Relaxed structures: P-4m2 AlInAs2(100) [zincblende (110)] on P63/mmc InSe(0001)

6 cells of AlInAs2(100) on 10 of InSe(0001), with [011] along [1-100]; the film is strained by −0.9% and −3.3% in the plane and +1.8% along its normal. The learned potential PET-MAD placed the film on the substrate, for up to three pairs of terminations. DFT then relaxed up to 6 Å on each side of the interface, with the rest of the substrate held and the rest of the film rigid, and the same atoms of each slab alone.

The interface (36 Al, 72 As, 96 In and 60 Se atoms), relaxed in r2SCAN+rVV10:
264
Lattice="0 6.9726 0 -20.1282 0 0 0 0 64" pbc="T T F"
Se -20.122 2.33 7.441
Se -16.096 2.33 7.441
Se -12.07 2.33 7.441
Se -8.045 2.33 7.441
Se -4.019 2.33 7.441
Se -18.109 5.816 7.441
Se -14.083 5.816 7.441
Se -10.058 5.816 7.441
Se -6.032 5.816 7.441
Se -2.006 5.816 7.441
In -18.11 1.17 8.71
In -14.084 1.17 8.71
In -10.058 1.17 8.71
In -6.033 1.17 8.71
In -2.007 1.17 8.71
In -20.122 4.656 8.71
In -16.097 4.656 8.71
In -12.071 4.656 8.71
In -8.045 4.656 8.71
In -4.02 4.656 8.71
In -18.115 1.162 11.508
In -14.09 1.162 11.508
In -10.064 1.162 11.508
In -6.038 1.162 11.508
In -2.013 1.162 11.508
In -16.102 4.648 11.508
In -12.077 4.648 11.508
In -8.051 4.648 11.508
In -4.026 4.648 11.508
In 0 4.648 11.508
Se -16.102 2.324 12.776
Se -12.077 2.324 12.776
Se -8.051 2.324 12.776
Se -4.026 2.324 12.776
Se 0 2.324 12.776
Se -18.115 5.81 12.776
Se -14.09 5.81 12.776
Se -10.064 5.81 12.776
Se -6.038 5.81 12.776
Se -2.013 5.81 12.776
Se -18.115 1.162 15.905
Se -14.09 1.162 15.905
Se -10.064 1.162 15.905
Se -6.038 1.162 15.905
Se -2.013 1.162 15.905
Se -16.102 4.648 15.905
Se -12.077 4.648 15.905
Se -8.051 4.648 15.905
Se -4.026 4.648 15.905
Se 0 4.648 15.905
In -16.102 2.324 17.172
In -12.077 2.324 17.172
In -8.051 2.324 17.172
In -4.026 2.324 17.172
In 0 2.324 17.172
In -18.115 5.81 17.172
In -14.09 5.81 17.172
In -10.064 5.81 17.172
In -6.038 5.81 17.172
In -2.013 5.81 17.172
In -16.102 2.324 19.964
In -12.077 2.324 19.964
In -8.051 2.324 19.964
In -4.026 2.324 19.964
In 0 2.324 19.964
In -18.115 5.81 19.964
In -14.09 5.81 19.964
In -10.064 5.81 19.964
In -6.038 5.81 19.964
In -2.013 5.81 19.964
Se -18.115 1.162 21.231
Se -14.09 1.162 21.231
Se -10.064 1.162 21.231
Se -6.038 1.162 21.231
Se -2.013 1.162 21.231
Se -16.102 4.648 21.231
Se -12.077 4.648 21.231
Se -8.051 4.648 21.231
Se -4.026 4.648 21.231
Se 0 4.648 21.231
Se -16.102 2.324 24.36
Se -12.077 2.324 24.36
Se -8.051 2.324 24.36
Se -4.026 2.324 24.36
Se 0 2.324 24.36
Se -18.115 5.81 24.36
Se -14.09 5.81 24.36
Se -10.064 5.81 24.36
Se -6.038 5.81 24.36
Se -2.013 5.81 24.36
In -18.116 1.165 25.633
In -14.092 1.159 25.631
In -10.056 1.158 25.619
In -6.045 1.167 25.6
In -2.012 1.161 25.641
In -16.097 4.645 25.644
In -8.052 4.644 25.621
In -12.079 4.651 25.608
In -4.024 4.652 25.617
In -0.005 4.652 25.63
In -14.098 1.129 28.425
In -10.024 1.127 28.395
In -18.118 1.167 28.431
In -6.066 1.203 28.357
In -2.035 1.177 28.447
In -12.069 4.63 28.376
In -8.058 4.626 28.399
In -4.024 4.679 28.393
In -0.027 4.674 28.426
In -16.097 4.621 28.454
Se -12.045 2.295 29.61
Se -4.075 2.352 29.646
Se -6.051 5.857 29.607
Se -16.097 2.288 29.733
Se -8.052 2.322 29.705
Se -0.007 2.353 29.704
Se -18.12 5.805 29.682
Se -14.059 5.778 29.711
Se -10.071 5.771 29.661
Se -2.039 5.825 29.732
As -19.612 0.156 32.876
As -9.549 0.198 32.902
As -12.925 2.506 32.926
As -2.816 2.482 32.904
As -16.269 4.816 32.88
As -6.2 4.788 32.917
In -17.123 0.178 33.478
In -7.058 0.159 33.498
In -10.429 2.519 33.51
In -0.325 2.493 33.478
In -13.781 4.85 33.477
In -3.698 4.813 33.478
Al -3.436 1.667 35.135
Al -16.867 3.999 35.123
Al -10.16 6.334 35.13
Al -0.09 6.314 35.118
As -15.98 1.726 35.19
Al -13.526 1.687 35.156
As -5.894 1.711 35.191
As -19.318 4.047 35.187
Al -6.797 3.979 35.153
As -9.255 4.066 35.195
As -12.618 6.391 35.183
As -2.546 6.366 35.18
As -19.501 0.333 37.278
As -9.432 0.344 37.286
In -16.906 0.492 37.308
In -6.835 0.488 37.309
As -12.786 2.673 37.297
As -2.718 2.661 37.288
In -10.19 2.823 37.306
In -0.122 2.815 37.304
As -16.141 4.988 37.28
As -6.071 4.984 37.293
In -3.474 5.14 37.303
In -13.545 5.152 37.3
Al -13.53 1.649 39.401
Al -3.466 1.649 39.401
As -15.975 1.718 39.401
As -5.911 1.718 39.401
As -19.33 4.043 39.401
Al -16.885 3.973 39.401
As -9.265 4.043 39.401
Al -6.821 3.973 39.401
Al -10.175 6.297 39.401
Al -0.111 6.297 39.401
As -12.62 6.367 39.401
As -2.556 6.367 39.401
As -19.488 0.357 41.508
As -9.424 0.357 41.508
In -16.896 0.499 41.509
In -6.832 0.499 41.509
As -12.779 2.681 41.508
As -2.715 2.681 41.508
In -10.186 2.823 41.509
In -0.122 2.823 41.509
As -16.134 5.005 41.508
As -6.07 5.005 41.508
In -13.541 5.147 41.509
In -3.477 5.147 41.509
Al -13.53 1.649 43.615
Al -3.466 1.649 43.615
As -15.975 1.718 43.615
As -5.911 1.718 43.615
As -19.33 4.043 43.615
Al -16.885 3.973 43.615
As -9.265 4.043 43.615
Al -6.821 3.973 43.615
Al -10.175 6.297 43.615
Al -0.111 6.297 43.615
As -12.62 6.367 43.615
As -2.556 6.367 43.615
As -19.488 0.357 45.721
As -9.424 0.357 45.721
In -16.896 0.499 45.722
In -6.832 0.499 45.722
As -12.779 2.681 45.721
As -2.715 2.681 45.721
In -10.186 2.823 45.722
In -0.122 2.823 45.722
As -16.134 5.005 45.721
As -6.07 5.005 45.721
In -13.541 5.147 45.722
In -3.477 5.147 45.722
Al -13.53 1.649 47.829
Al -3.466 1.649 47.829
As -15.975 1.718 47.829
As -5.911 1.718 47.829
As -19.33 4.043 47.829
Al -16.885 3.973 47.829
As -9.265 4.043 47.829
Al -6.821 3.973 47.829
Al -10.175 6.297 47.829
Al -0.111 6.297 47.829
As -12.62 6.367 47.829
As -2.556 6.367 47.829
As -19.488 0.357 49.935
As -9.424 0.357 49.935
In -16.896 0.499 49.936
In -6.832 0.499 49.936
As -12.779 2.681 49.935
As -2.715 2.681 49.935
In -10.186 2.823 49.936
In -0.122 2.823 49.936
As -16.134 5.005 49.935
As -6.07 5.005 49.935
In -13.541 5.147 49.936
In -3.477 5.147 49.936
Al -13.544 1.634 52.009
Al -3.48 1.634 52.009
Al -16.899 3.958 52.009
Al -6.835 3.958 52.009
Al -10.19 6.283 52.009
Al -0.125 6.283 52.009
As -15.995 1.696 52.074
As -5.931 1.696 52.074
As -19.35 4.02 52.074
As -9.286 4.02 52.074
As -12.64 6.344 52.074
As -2.576 6.344 52.074
As -19.471 0.368 54.081
As -9.407 0.368 54.081
As -12.762 2.693 54.081
As -2.698 2.693 54.081
As -16.117 5.017 54.081
As -6.053 5.017 54.081
In -16.868 0.523 54.283
In -6.804 0.523 54.283
In -10.159 2.847 54.283
In -0.095 2.847 54.283
In -13.514 5.172 54.283
In -3.449 5.172 54.283
Al -13.766 1.317 55.803
Al -3.702 1.317 55.803
Al -17.121 3.641 55.803
Al -7.057 3.641 55.803
Al -10.411 5.965 55.803
Al -0.347 5.965 55.803
As -16.061 1.593 56.571
As -5.997 1.593 56.571
As -19.416 3.917 56.571
As -9.352 3.917 56.571
As -12.707 6.241 56.571
As -2.643 6.241 56.571

The strained slab of P-4m2 AlInAs2(100) [zincblende (110)] alone (36 Al, 72 As and 36 In atoms), relaxed in r2SCAN+rVV10:
144
Lattice="0 6.9726 0 -20.1282 0 0 0 0 38.4" pbc="T T F"
As -19.62 0.168 7.357
As -9.556 0.169 7.356
As -12.911 2.493 7.356
As -2.846 2.493 7.356
As -16.265 4.817 7.357
As -6.201 4.817 7.356
In -17.141 0.16 7.997
In -7.077 0.16 7.997
In -10.432 2.484 7.997
In -0.367 2.484 7.998
In -13.786 4.808 7.998
In -3.722 4.808 7.997
Al -13.519 1.667 9.591
Al -3.454 1.667 9.591
Al -16.873 3.991 9.591
Al -6.809 3.991 9.591
Al -10.164 6.316 9.591
Al -0.1 6.315 9.591
As -15.972 1.725 9.671
As -5.908 1.725 9.67
As -19.327 4.049 9.671
As -9.263 4.049 9.67
As -12.617 6.374 9.671
As -2.554 6.373 9.671
As -19.501 0.34 11.75
As -9.437 0.34 11.75
As -12.791 2.664 11.75
As -2.728 2.664 11.75
As -16.146 4.988 11.75
As -6.082 4.988 11.749
In -16.904 0.495 11.787
In -6.84 0.495 11.787
In -10.195 2.819 11.787
In -0.131 2.819 11.787
In -13.55 5.143 11.787
In -3.486 5.143 11.787
As -15.975 1.728 13.872
Al -13.53 1.659 13.872
As -5.911 1.728 13.872
Al -3.466 1.659 13.872
Al -16.885 3.983 13.872
Al -6.821 3.983 13.872
As -19.33 4.052 13.872
As -9.265 4.052 13.872
Al -10.175 6.307 13.872
Al -0.111 6.307 13.872
As -12.62 6.376 13.872
As -2.556 6.376 13.872
As -19.488 0.367 15.978
As -9.424 0.367 15.978
In -16.896 0.508 15.979
In -6.832 0.508 15.979
As -12.779 2.691 15.978
As -2.715 2.691 15.978
In -10.186 2.833 15.979
In -0.122 2.833 15.979
As -16.134 5.015 15.978
As -6.07 5.015 15.978
In -13.541 5.157 15.979
In -3.477 5.157 15.979
As -15.975 1.728 18.086
Al -13.53 1.659 18.086
As -5.911 1.728 18.086
Al -3.466 1.659 18.086
Al -16.885 3.983 18.086
Al -6.821 3.983 18.086
As -19.33 4.052 18.086
As -9.265 4.052 18.086
Al -10.175 6.307 18.086
Al -0.111 6.307 18.086
As -12.62 6.376 18.086
As -2.556 6.376 18.086
As -19.488 0.367 20.192
As -9.424 0.367 20.192
In -16.896 0.508 20.193
In -6.832 0.508 20.193
As -12.779 2.691 20.192
As -2.715 2.691 20.192
In -10.186 2.833 20.193
In -0.122 2.833 20.193
As -16.134 5.015 20.192
As -6.07 5.015 20.192
In -13.541 5.157 20.193
In -3.477 5.157 20.193
As -15.975 1.728 22.299
Al -13.53 1.659 22.299
As -5.911 1.728 22.299
Al -3.466 1.659 22.299
Al -16.885 3.983 22.299
Al -6.821 3.983 22.299
As -19.33 4.052 22.299
As -9.265 4.052 22.299
Al -10.175 6.307 22.299
Al -0.111 6.307 22.299
As -12.62 6.376 22.299
As -2.556 6.376 22.299
As -19.488 0.367 24.406
As -9.424 0.367 24.406
In -16.896 0.508 24.407
In -6.832 0.508 24.407
As -12.779 2.691 24.406
As -2.715 2.691 24.406
In -10.186 2.833 24.407
In -0.122 2.833 24.407
As -16.134 5.015 24.406
As -6.07 5.015 24.406
In -13.541 5.157 24.407
In -3.477 5.157 24.407
Al -13.544 1.644 26.479
Al -3.48 1.644 26.479
As -15.995 1.705 26.545
As -5.931 1.705 26.545
As -19.35 4.029 26.545
Al -16.899 3.968 26.479
As -9.286 4.029 26.545
Al -6.835 3.968 26.479
Al -10.19 6.292 26.479
Al -0.125 6.292 26.479
As -12.64 6.354 26.545
As -2.576 6.354 26.545
As -19.471 0.378 28.552
As -9.407 0.378 28.552
As -12.762 2.702 28.552
As -2.698 2.702 28.552
As -16.117 5.027 28.552
As -6.053 5.027 28.552
In -16.868 0.533 28.754
In -6.804 0.533 28.754
In -10.159 2.857 28.754
In -0.095 2.857 28.754
In -13.514 5.181 28.754
In -3.449 5.181 28.754
Al -13.766 1.326 30.273
Al -3.702 1.326 30.273
Al -17.121 3.65 30.273
Al -7.057 3.65 30.273
Al -10.411 5.975 30.273
Al -0.347 5.975 30.273
As -16.061 1.602 31.042
As -5.997 1.602 31.042
As -19.416 3.927 31.042
As -9.352 3.927 31.042
As -12.707 6.251 31.042
As -2.643 6.251 31.042

The interface (36 Al, 72 As, 96 In and 60 Se atoms), relaxed in r2SCAN+rVV10:
264
Lattice="0 6.9726 0 -20.1282 0 0 0 0 64" pbc="T T F"
Se -20.122 2.33 7.406
Se -16.096 2.33 7.406
Se -12.07 2.33 7.406
Se -8.045 2.33 7.406
Se -4.019 2.33 7.406
Se -18.109 5.816 7.406
Se -14.083 5.816 7.406
Se -10.058 5.816 7.406
Se -6.032 5.816 7.406
Se -2.006 5.816 7.406
In -18.11 1.17 8.675
In -14.084 1.17 8.675
In -10.058 1.17 8.675
In -6.033 1.17 8.675
In -2.007 1.17 8.675
In -20.122 4.656 8.675
In -16.097 4.656 8.675
In -12.071 4.656 8.675
In -8.045 4.656 8.675
In -4.02 4.656 8.675
In -18.115 1.162 11.473
In -14.09 1.162 11.473
In -10.064 1.162 11.473
In -6.038 1.162 11.473
In -2.013 1.162 11.473
In -16.102 4.648 11.473
In -12.077 4.648 11.473
In -8.051 4.648 11.473
In -4.026 4.648 11.473
In 0 4.648 11.473
Se -16.102 2.324 12.741
Se -12.077 2.324 12.741
Se -8.051 2.324 12.741
Se -4.026 2.324 12.741
Se 0 2.324 12.741
Se -18.115 5.81 12.741
Se -14.09 5.81 12.741
Se -10.064 5.81 12.741
Se -6.038 5.81 12.741
Se -2.013 5.81 12.741
Se -18.115 1.162 15.87
Se -14.09 1.162 15.87
Se -10.064 1.162 15.87
Se -6.038 1.162 15.87
Se -2.013 1.162 15.87
Se -16.102 4.648 15.87
Se -12.077 4.648 15.87
Se -8.051 4.648 15.87
Se -4.026 4.648 15.87
Se 0 4.648 15.87
In -16.102 2.324 17.138
In -12.077 2.324 17.138
In -8.051 2.324 17.138
In -4.026 2.324 17.138
In 0 2.324 17.138
In -18.115 5.81 17.138
In -14.09 5.81 17.138
In -10.064 5.81 17.138
In -6.038 5.81 17.138
In -2.013 5.81 17.138
In -16.102 2.324 19.929
In -12.077 2.324 19.929
In -8.051 2.324 19.929
In -4.026 2.324 19.929
In 0 2.324 19.929
In -18.115 5.81 19.929
In -14.09 5.81 19.929
In -10.064 5.81 19.929
In -6.038 5.81 19.929
In -2.013 5.81 19.929
Se -18.115 1.162 21.196
Se -14.09 1.162 21.196
Se -10.064 1.162 21.196
Se -6.038 1.162 21.196
Se -2.013 1.162 21.196
Se -16.102 4.648 21.196
Se -12.077 4.648 21.196
Se -8.051 4.648 21.196
Se -4.026 4.648 21.196
Se 0 4.648 21.196
Se -16.102 2.324 24.325
Se -12.077 2.324 24.325
Se -8.051 2.324 24.325
Se -4.026 2.324 24.325
Se 0 2.324 24.325
Se -18.115 5.81 24.325
Se -14.09 5.81 24.325
Se -10.064 5.81 24.325
Se -6.038 5.81 24.325
Se -2.013 5.81 24.325
In -18.114 1.161 25.603
In -14.091 1.165 25.598
In -10.066 1.16 25.6
In -6.032 1.159 25.588
In -2.018 1.166 25.569
In -12.074 4.646 25.608
In -4.026 4.645 25.589
In -20.126 4.651 25.583
In -16.106 4.651 25.596
In -8.054 4.65 25.581
In -2.036 1.19 28.331
In -10.075 1.138 28.397
In -6.007 1.132 28.368
In -18.13 1.169 28.402
In -14.095 1.17 28.395
In -12.077 4.631 28.415
In -8.049 4.635 28.357
In -4.033 4.625 28.37
In -20.121 4.67 28.359
In -16.125 4.669 28.391
Se -8.025 2.3 29.598
Se -0.04 2.342 29.609
Se -6.043 5.778 29.634
Se -2.019 5.841 29.582
Se -16.113 2.347 29.666
Se -12.077 2.302 29.691
Se -4.025 2.316 29.667
Se -18.136 5.82 29.687
Se -14.098 5.813 29.652
Se -10.046 5.785 29.678
As -15.64 0.316 32.884
As -5.575 0.351 32.908
As -18.975 2.644 32.919
As -8.952 2.645 32.921
As -2.235 4.947 32.923
As -12.287 4.967 32.886
Al -13.339 0.048 33.654
Al -3.277 0.046 33.678
Al -16.672 2.375 33.667
Al -6.642 2.394 33.681
Al -20.051 4.691 33.674
Al -9.991 4.711 33.667
In -19.792 1.583 35.206
In -9.751 1.597 35.218
In -13.085 3.912 35.189
In -3.03 3.899 35.221
In -16.441 6.23 35.185
In -6.389 6.247 35.194
As -12.349 1.426 35.391
As -2.266 1.422 35.4
As -15.682 3.754 35.397
As -5.633 3.769 35.404
As -19.042 6.075 35.392
As -8.988 6.09 35.393
As -15.577 0.423 37.401
As -5.51 0.431 37.406
As -18.923 2.752 37.41
As -8.864 2.758 37.416
As -12.217 5.075 37.402
As -2.15 5.076 37.415
Al -13.123 0.371 37.478
Al -3.055 0.369 37.48
Al -16.469 2.695 37.477
Al -6.411 2.699 37.48
Al -19.824 5.02 37.478
Al -9.763 5.027 37.476
As -12.354 1.415 39.554
As -2.29 1.415 39.554
In -19.825 1.556 39.554
In -9.761 1.556 39.554
As -15.709 3.739 39.554
As -5.644 3.739 39.554
In -13.116 3.881 39.554
In -3.052 3.881 39.554
As -19.063 6.063 39.554
As -8.999 6.063 39.554
In -16.471 6.205 39.554
In -6.407 6.205 39.554
Al -13.105 0.383 41.661
Al -3.041 0.383 41.661
As -15.55 0.452 41.661
As -5.486 0.452 41.661
Al -16.459 2.707 41.661
Al -6.395 2.707 41.661
As -18.904 2.776 41.661
As -8.84 2.776 41.661
Al -19.814 5.031 41.661
Al -9.75 5.031 41.661
As -12.195 5.1 41.661
As -2.131 5.1 41.661
As -12.354 1.415 43.767
As -2.29 1.415 43.767
In -19.825 1.556 43.768
In -9.761 1.556 43.768
As -15.709 3.739 43.767
As -5.644 3.739 43.767
In -13.116 3.881 43.768
In -3.052 3.881 43.768
As -19.063 6.063 43.767
As -8.999 6.063 43.767
In -16.471 6.205 43.768
In -6.407 6.205 43.768
Al -13.105 0.383 45.875
Al -3.041 0.383 45.875
As -15.55 0.452 45.875
As -5.486 0.452 45.875
Al -16.459 2.707 45.875
Al -6.395 2.707 45.875
As -18.904 2.776 45.875
As -8.84 2.776 45.875
Al -19.814 5.031 45.875
Al -9.75 5.031 45.875
As -12.195 5.1 45.875
As -2.131 5.1 45.875
As -12.354 1.415 47.981
As -2.29 1.415 47.981
In -19.825 1.556 47.982
In -9.761 1.556 47.982
As -15.709 3.739 47.981
As -5.644 3.739 47.981
In -13.116 3.881 47.982
In -3.052 3.881 47.982
As -19.063 6.063 47.981
As -8.999 6.063 47.981
In -16.471 6.205 47.982
In -6.407 6.205 47.982
Al -13.105 0.383 50.089
Al -3.041 0.383 50.089
As -15.55 0.452 50.088
As -5.486 0.452 50.088
Al -16.459 2.707 50.089
Al -6.395 2.707 50.089
As -18.904 2.776 50.088
As -8.84 2.776 50.088
Al -19.814 5.031 50.089
Al -9.75 5.031 50.089
As -12.195 5.1 50.088
As -2.131 5.1 50.088
As -12.37 1.389 52.209
As -2.306 1.389 52.209
In -19.837 1.542 52.167
In -9.773 1.542 52.167
As -15.725 3.713 52.209
As -5.661 3.713 52.209
In -13.127 3.867 52.167
In -3.063 3.867 52.167
As -19.079 6.038 52.209
As -9.015 6.038 52.209
In -16.482 6.191 52.167
In -6.418 6.191 52.167
As -15.545 0.442 54.286
As -5.481 0.442 54.286
As -18.9 2.766 54.286
As -8.836 2.766 54.286
As -12.19 5.09 54.286
As -2.126 5.09 54.286
Al -13.095 0.375 54.369
Al -3.031 0.375 54.369
Al -16.45 2.699 54.369
Al -6.386 2.699 54.369
Al -19.805 5.024 54.369
Al -9.741 5.024 54.369
In -20.085 1.195 55.942
In -10.021 1.195 55.942
In -13.376 3.52 55.942
In -3.312 3.52 55.942
In -16.731 5.844 55.942
In -6.667 5.844 55.942
As -12.494 1.21 56.601
As -2.43 1.21 56.601
As -15.848 3.534 56.601
As -5.784 3.534 56.601
As -19.203 5.858 56.601
As -9.139 5.858 56.601

The strained slab of P-4m2 AlInAs2(100) [zincblende (110)] alone (36 Al, 72 As and 36 In atoms), relaxed in r2SCAN+rVV10:
144
Lattice="0 6.9726 0 -20.1282 0 0 0 0 38.4" pbc="T T F"
As -15.646 0.325 7.346
As -5.582 0.323 7.345
As -19.001 2.649 7.346
As -8.936 2.648 7.345
As -12.291 4.972 7.346
As -2.228 4.973 7.346
Al -13.349 0.047 8.126
Al -3.286 0.048 8.126
Al -16.704 2.372 8.127
Al -6.639 2.371 8.126
Al -20.059 4.696 8.126
Al -9.994 4.695 8.126
In -19.807 1.585 9.637
In -9.743 1.585 9.637
In -13.098 3.909 9.637
In -3.034 3.909 9.637
In -16.453 6.234 9.638
In -6.388 6.233 9.637
As -12.342 1.431 9.844
As -2.278 1.432 9.844
As -15.697 3.756 9.844
As -5.633 3.756 9.844
As -19.052 6.08 9.844
As -8.987 6.08 9.844
As -15.578 0.427 11.847
As -5.514 0.427 11.846
As -18.933 2.751 11.846
As -8.869 2.751 11.846
As -12.224 5.075 11.846
As -2.16 5.075 11.846
Al -13.124 0.371 11.922
Al -3.06 0.371 11.922
Al -16.479 2.696 11.922
Al -6.415 2.695 11.922
Al -19.834 5.02 11.922
Al -9.769 5.02 11.922
As -12.36 1.415 13.994
As -2.296 1.415 13.994
In -19.831 1.556 13.995
In -9.767 1.556 13.995
As -15.714 3.739 13.994
As -5.65 3.739 13.994
In -13.122 3.881 13.995
In -3.058 3.881 13.995
As -19.069 6.063 13.994
As -9.005 6.063 13.994
In -16.477 6.205 13.995
In -6.412 6.205 13.995
Al -13.111 0.383 16.102
Al -3.047 0.383 16.102
As -15.556 0.452 16.101
As -5.492 0.452 16.101
Al -16.465 2.707 16.102
Al -6.401 2.707 16.102
As -18.91 2.776 16.101
As -8.846 2.776 16.101
Al -19.82 5.031 16.102
Al -9.756 5.031 16.102
As -12.201 5.1 16.101
As -2.137 5.1 16.101
As -12.36 1.415 18.208
As -2.296 1.415 18.208
In -19.831 1.556 18.209
In -9.767 1.556 18.209
As -15.714 3.739 18.208
As -5.65 3.739 18.208
In -13.122 3.881 18.209
In -3.058 3.881 18.209
As -19.069 6.063 18.208
As -9.005 6.063 18.208
In -16.477 6.205 18.209
In -6.412 6.205 18.209
Al -13.111 0.383 20.315
Al -3.047 0.383 20.315
As -15.556 0.452 20.315
As -5.492 0.452 20.315
Al -16.465 2.707 20.315
Al -6.401 2.707 20.315
As -18.91 2.776 20.315
As -8.846 2.776 20.315
Al -19.82 5.031 20.315
Al -9.756 5.031 20.315
As -12.201 5.1 20.315
As -2.137 5.1 20.315
As -12.36 1.415 22.422
As -2.296 1.415 22.422
In -19.831 1.556 22.422
In -9.767 1.556 22.422
As -15.714 3.739 22.422
As -5.65 3.739 22.422
In -13.122 3.881 22.422
In -3.058 3.881 22.422
As -19.069 6.063 22.422
As -9.005 6.063 22.422
In -16.477 6.205 22.422
In -6.412 6.205 22.422
Al -13.111 0.383 24.529
Al -3.047 0.383 24.529
As -15.556 0.452 24.529
As -5.492 0.452 24.529
Al -16.465 2.707 24.529
Al -6.401 2.707 24.529
As -18.91 2.776 24.529
As -8.846 2.776 24.529
Al -19.82 5.031 24.529
Al -9.756 5.031 24.529
As -12.201 5.1 24.529
As -2.137 5.1 24.529
As -12.376 1.389 26.649
As -2.312 1.389 26.649
In -19.843 1.542 26.607
In -9.778 1.542 26.607
As -15.73 3.713 26.649
As -5.667 3.713 26.649
In -13.133 3.867 26.607
In -3.069 3.867 26.607
As -19.085 6.038 26.649
As -9.021 6.038 26.649
In -16.488 6.191 26.607
In -6.424 6.191 26.607
As -15.551 0.442 28.726
As -5.487 0.442 28.726
As -18.906 2.766 28.726
As -8.841 2.766 28.726
As -12.196 5.09 28.726
As -2.132 5.09 28.726
Al -13.101 0.375 28.809
Al -3.037 0.375 28.809
Al -16.456 2.699 28.809
Al -6.392 2.699 28.809
Al -19.811 5.024 28.809
Al -9.747 5.024 28.809
In -20.091 1.195 30.383
In -10.027 1.195 30.383
In -13.382 3.52 30.383
In -3.318 3.52 30.383
In -16.736 5.844 30.383
In -6.672 5.844 30.383
As -12.5 1.21 31.042
As -2.436 1.21 31.042
As -15.854 3.534 31.042
As -5.79 3.534 31.042
As -19.209 5.858 31.042
As -9.145 5.858 31.042
